Relaxed surfaces of SrSiO3 (P-1)

Miller indices refer to the conventional cell with roughly a = 6.9 Å, b = 7.0 Å, c = 9.7 Å, alpha = 69.6°, beta = 83.5°, gamma = 75.6°. A slab's termination, or an adsorbate's site, needn't be the most stable one. Unless it was free, the lattice is the bulk crystal's, which may come from another functional.

A (001) slab with F added as an adsorbate (1 F, 18 O, 6 Si and 6 Sr atoms, net moment 1 μB), relaxed in r2SCAN with the first 17 atoms held:
31
Lattice="6.9439 0 0 1.7428 6.7353 0 0 0 22.6766" pbc="T T F"
O 7.786 3.697 6.554
O 5.879 6.164 6.551
O 2.126 1.282 6.657
Sr 5.319 3.76 6.976
Sr 8.212 6.001 7.104
Si 2.92 0.023 7.388
Si 1.108 2.368 7.388
O 6.62 1.656 7.67
O 3.616 5.551 7.673
O 3.45 0.661 8.84
O 1.859 2.717 8.841
O 5.659 4.02 9.355
O 7.82 5.693 9.567
Si 2.541 1.602 9.885
Sr 5.931 1.505 10.087
Sr 3.299 4.914 10.089
Si 6.688 4.816 10.292
O 1.414 0.737 10.629
O 3.576 2.422 10.799
O 5.715 5.703 11.338
O 7.37 3.723 11.374
O 5.638 0.786 12.345
O 2.43 4.872 12.569
Si 6.261 6.438 12.742
Si 7.906 4.052 12.939
Sr 1.013 0.633 13.104
Sr 4.272 2.748 13.117
O 3.342 0.42 13.53
F 6.658 2.872 13.594
O 7.009 5.262 13.605
O 2 3.082 13.754

A (001) slab with F added as an adsorbate (1 F, 18 O, 6 Si and 6 Sr atoms, net moment 1 μB), relaxed in r2SCAN with the first 17 atoms held:
31
Lattice="6.9439 0 0 1.7428 6.7353 0 0 0 22.6766" pbc="T T F"
O 7.786 3.697 6.554
O 5.879 6.164 6.551
O 2.126 1.282 6.657
Sr 5.319 3.76 6.976
Sr 8.212 6.001 7.104
Si 2.92 0.023 7.388
Si 1.108 2.368 7.388
O 6.62 1.656 7.67
O 3.616 5.551 7.673
O 3.45 0.661 8.84
O 1.859 2.717 8.841
O 5.659 4.02 9.355
O 7.82 5.693 9.567
Si 2.541 1.602 9.885
Sr 5.931 1.505 10.087
Sr 3.299 4.914 10.089
Si 6.688 4.816 10.292
O 1.403 0.744 10.621
O 3.564 2.416 10.825
O 5.688 5.671 11.328
O 7.405 3.738 11.387
O 5.603 0.744 12.309
O 2.595 4.893 12.573
Si 6.225 6.407 12.726
Si 1.147 4.216 12.821
Sr 0.952 0.639 13.167
Sr 4.274 2.68 13.245
O 3.328 0.377 13.549
O 7.009 5.191 13.543
O 1.708 2.994 13.734
F 6.473 2.418 14.188

A (001) slab with F added as an adsorbate (1 F, 18 O, 6 Si and 6 Sr atoms, net moment 1 μB), relaxed in r2SCAN with the first 17 atoms held:
31
Lattice="6.9439 0 0 1.7428 6.7353 0 0 0 22.6766" pbc="T T F"
O 7.786 3.697 6.554
O 5.879 6.164 6.551
O 2.126 1.282 6.657
Sr 5.319 3.76 6.976
Sr 8.212 6.001 7.104
Si 2.92 0.023 7.388
Si 1.108 2.368 7.388
O 6.62 1.656 7.67
O 3.616 5.551 7.673
O 3.45 0.661 8.84
O 1.859 2.717 8.841
O 5.659 4.02 9.355
O 7.82 5.693 9.567
Si 2.541 1.602 9.885
Sr 5.931 1.505 10.087
Sr 3.299 4.914 10.089
Si 6.688 4.816 10.292
O 1.412 0.726 10.616
O 3.572 2.4 10.821
O 7.348 3.697 11.346
O 5.77 5.735 11.348
O 5.635 0.828 12.468
O 2.575 4.793 12.47
Si 1.191 4.016 12.766
Si 6.279 6.418 12.767
Sr 1.034 0.43 13.125
Sr 3.955 2.692 13.274
O 7.256 5.255 13.521
O 3.361 0.272 13.629
O 1.463 2.727 13.625
F 5.633 4.001 14.114

A (001) slab (18 O, 6 Si and 6 Sr atoms), relaxed in r2SCAN with the first 17 atoms held:
30
Lattice="6.9439 0 0 1.7428 6.7353 0 0 0 22.6766" pbc="T T F"
O 7.786 3.697 6.554
O 5.879 6.164 6.551
O 2.126 1.282 6.657
Sr 5.319 3.76 6.976
Sr 8.212 6.001 7.104
Si 2.92 0.023 7.388
Si 1.108 2.368 7.388
O 6.62 1.656 7.67
O 3.616 5.551 7.673
O 3.45 0.661 8.84
O 1.859 2.717 8.841
O 5.659 4.02 9.355
O 7.82 5.693 9.567
Si 2.541 1.602 9.885
Sr 5.931 1.505 10.087
Sr 3.299 4.914 10.089
Si 6.688 4.816 10.292
O 1.41 0.725 10.611
O 3.57 2.399 10.821
O 7.371 3.703 11.336
O 5.781 5.758 11.336
O 5.614 0.869 12.502
O 2.61 4.763 12.507
Si 1.178 4.052 12.789
Si 6.309 6.398 12.788
Sr 1.017 0.419 13.076
Sr 3.91 2.659 13.199
O 7.105 5.14 13.519
O 3.351 0.256 13.625
O 1.443 2.724 13.624

A (001) slab (18 O, 6 Si and 6 Sr atoms), relaxed in HSE06+D4 with the first 17 atoms held:
30
Lattice="6.9439 0 0 1.7428 6.7353 0 0 0 22.6766" pbc="T T F"
O 7.786 3.697 6.554
O 5.879 6.164 6.551
O 2.126 1.282 6.657
Sr 5.319 3.76 6.976
Sr 8.212 6.001 7.104
Si 2.92 0.023 7.388
Si 1.108 2.368 7.388
O 6.62 1.656 7.67
O 3.616 5.551 7.673
O 3.45 0.661 8.84
O 1.859 2.717 8.841
O 5.659 4.02 9.355
O 7.82 5.693 9.567
Si 2.541 1.602 9.885
Sr 5.931 1.505 10.087
Sr 3.299 4.914 10.089
Si 6.688 4.816 10.292
O 1.412 0.726 10.608
O 3.571 2.399 10.815
O 7.369 3.702 11.329
O 5.78 5.755 11.329
O 5.613 0.863 12.49
O 2.604 4.763 12.494
Si 1.176 4.052 12.777
Si 6.309 6.394 12.776
Sr 1.019 0.42 13.05
Sr 3.897 2.649 13.175
O 7.1 5.135 13.507
O 3.349 0.255 13.605
O 1.443 2.721 13.603

A (001) slab with F added as an adsorbate (1 F, 18 O, 6 Si and 6 Sr atoms, net moment 1 μB), relaxed in HSE06+D4 with the first 17 atoms held:
31
Lattice="6.9439 0 0 1.7428 6.7353 0 0 0 22.6766" pbc="T T F"
O 7.786 3.697 6.554
O 5.879 6.164 6.551
O 2.126 1.282 6.657
Sr 5.319 3.76 6.976
Sr 8.212 6.001 7.104
Si 2.92 0.023 7.388
Si 1.108 2.368 7.388
O 6.62 1.656 7.67
O 3.616 5.551 7.673
O 3.45 0.661 8.84
O 1.859 2.717 8.841
O 5.659 4.02 9.355
O 7.82 5.693 9.567
Si 2.541 1.602 9.885
Sr 5.931 1.505 10.087
Sr 3.299 4.914 10.089
Si 6.688 4.816 10.292
O 1.416 0.739 10.628
O 3.576 2.424 10.791
O 5.715 5.703 11.329
O 7.365 3.724 11.368
O 5.635 0.788 12.334
O 2.421 4.865 12.56
Si 6.259 6.44 12.725
Si 7.892 4.054 12.929
Sr 1.013 0.623 13.079
Sr 4.261 2.735 13.1
O 3.336 0.422 13.504
F 6.652 2.887 13.581
O 7.006 5.269 13.59
O 2.004 3.097 13.732

A (001) slab (36 O, 12 Si and 12 Sr atoms), relaxed in r2SCAN+rVV10:
60
Lattice="6.901 0 0 1.7144 6.7028 0 0 0 31.705" pbc="T T F"
O 7.772 3.653 7.806
O 5.866 6.088 7.778
O 2.17 1.256 7.907
Sr 5.295 3.687 8.206
Sr 8.181 5.943 8.351
Si 1.145 2.329 8.643
Si 4.667 6.69 8.632
O 6.616 1.613 8.916
O 3.613 5.49 8.918
O 3.499 0.624 10.078
O 1.89 2.673 10.102
O 5.614 3.95 10.58
O 7.77 5.612 10.824
Si 2.578 1.541 11.138
Sr 5.945 1.459 11.325
Sr 3.268 4.825 11.309
Si 6.629 4.738 11.528
O 1.441 0.651 11.831
O 3.592 2.329 12.092
O 7.274 3.611 12.593
O 5.705 5.678 12.576
O 5.651 0.802 13.687
O 2.574 4.668 13.693
Si 1.161 3.969 14.02
Si 6.301 6.339 13.977
Sr 1.075 0.301 14.36
Sr 4.036 2.741 14.498
O 7.041 5.064 14.76
O 1.399 2.673 14.922
O 3.459 0.218 14.955
O 0.375 0.062 16.783
O 5.216 2.517 16.75
O 3.348 4.374 16.945
Sr 6.353 6.697 17.207
Sr 0.699 2.434 17.345
Si 4.088 3.099 17.728
Si 2.327 5.469 17.685
O 3.023 1.933 18.018
O 7.815 4.771 18.012
O 4.684 3.76 19.129
O 3.115 5.828 19.112
O 5.083 0.406 19.613
O 7.233 2.084 19.874
Si 3.76 4.7 20.177
Sr 2.729 1.276 20.38
Sr 7.121 4.613 20.396
Si 6.097 1.194 20.567
O 2.619 3.826 20.881
O 4.775 5.488 21.126
O 6.784 0.063 21.603
O 5.176 2.111 21.627
O 2.059 1.122 22.789
O 6.776 3.948 22.787
Si 0.629 0.406 23.062
Si 5.722 2.748 23.073
Sr 2.208 3.495 23.354
Sr 5.094 5.751 23.499
O 6.504 1.479 23.798
O 4.523 3.35 23.927
O 2.617 5.785 23.899

A (001) slab (54 O, 18 Si and 18 Sr atoms), relaxed in r2SCAN+rVV10 with the first 34 atoms held:
90
Lattice="6.901 0 0 1.7144 6.7028 0 0 0 40.7527" pbc="T T F"
O 1.392 2.667 14.915
O 3.459 0.22 14.957
O 5.215 2.515 16.748
O 0.382 0.068 16.79
O 3.356 4.382 16.944
Sr 6.353 6.697 17.204
Sr 0.695 2.442 17.34
Si 4.091 3.103 17.727
Si 2.335 5.473 17.689
O 3.019 1.941 18.01
O 7.82 4.775 18.008
O 4.695 3.761 19.123
O 3.118 5.827 19.12
O 5.057 0.406 19.614
O 7.213 2.069 19.885
Si 3.77 4.692 20.184
Sr 2.702 1.266 20.361
Sr 7.136 4.615 20.391
Si 6.067 1.189 20.569
O 2.624 3.812 20.868
O 4.78 5.476 21.138
O 6.719 0.054 21.632
O 5.142 2.12 21.629
O 2.017 1.106 22.745
O 6.818 3.94 22.743
Si 5.747 2.778 23.026
Si 0.601 0.408 23.064
Sr 2.241 3.439 23.413
Sr 5.199 5.887 23.548
O 6.481 1.499 23.808
O 4.622 3.366 24.005
O 2.554 5.813 23.963
O 1.545 3.215 25.837
O 6.378 5.661 25.795
O 7.771 3.654 7.807
O 5.864 6.09 7.777
O 2.169 1.258 7.907
Sr 5.293 3.688 8.205
Sr 8.178 5.945 8.352
Si 1.143 2.331 8.644
Si 4.665 6.691 8.632
O 6.615 1.615 8.917
O 3.611 5.491 8.917
O 3.497 0.624 10.078
O 1.89 2.673 10.103
O 5.611 3.953 10.578
O 7.767 5.613 10.825
Si 2.577 1.541 11.139
Sr 5.946 1.461 11.326
Sr 3.266 4.825 11.309
Si 6.626 4.74 11.527
O 1.441 0.651 11.832
O 3.592 2.329 12.092
O 7.269 3.61 12.591
O 5.702 5.679 12.578
O 5.651 0.8 13.688
O 2.571 4.663 13.692
Si 1.156 3.966 14.018
Si 6.3 6.338 13.978
Sr 1.074 0.295 14.363
Sr 4.034 2.739 14.497
O 7.039 5.062 14.76
O 2.799 0.819 25.992
Sr 5.804 3.142 26.255
Sr 1.863 5.586 26.39
Si 1.78 1.916 26.735
Si 5.252 6.246 26.775
O 0.366 1.218 27.06
O 4.186 5.082 27.065
O 4.136 0.202 28.175
O 2.569 2.271 28.162
O 6.245 3.552 28.661
O 1.496 5.23 28.921
Si 3.212 1.141 29.225
Sr 6.572 1.056 29.444
Sr 3.892 4.42 29.426
Si 7.26 4.34 29.614
O 2.07 0.268 29.928
O 4.227 1.929 30.175
O 1.047 3.208 30.65
O 6.34 5.258 30.674
O 6.226 0.39 31.836
O 3.223 4.267 31.836
Si 1.793 3.551 32.109
Si 6.886 5.893 32.121
Sr 3.373 6.639 32.4
Sr 4.545 2.193 32.547
O 7.669 4.624 32.845
O 2.066 2.227 32.946
O 5.688 6.495 32.976
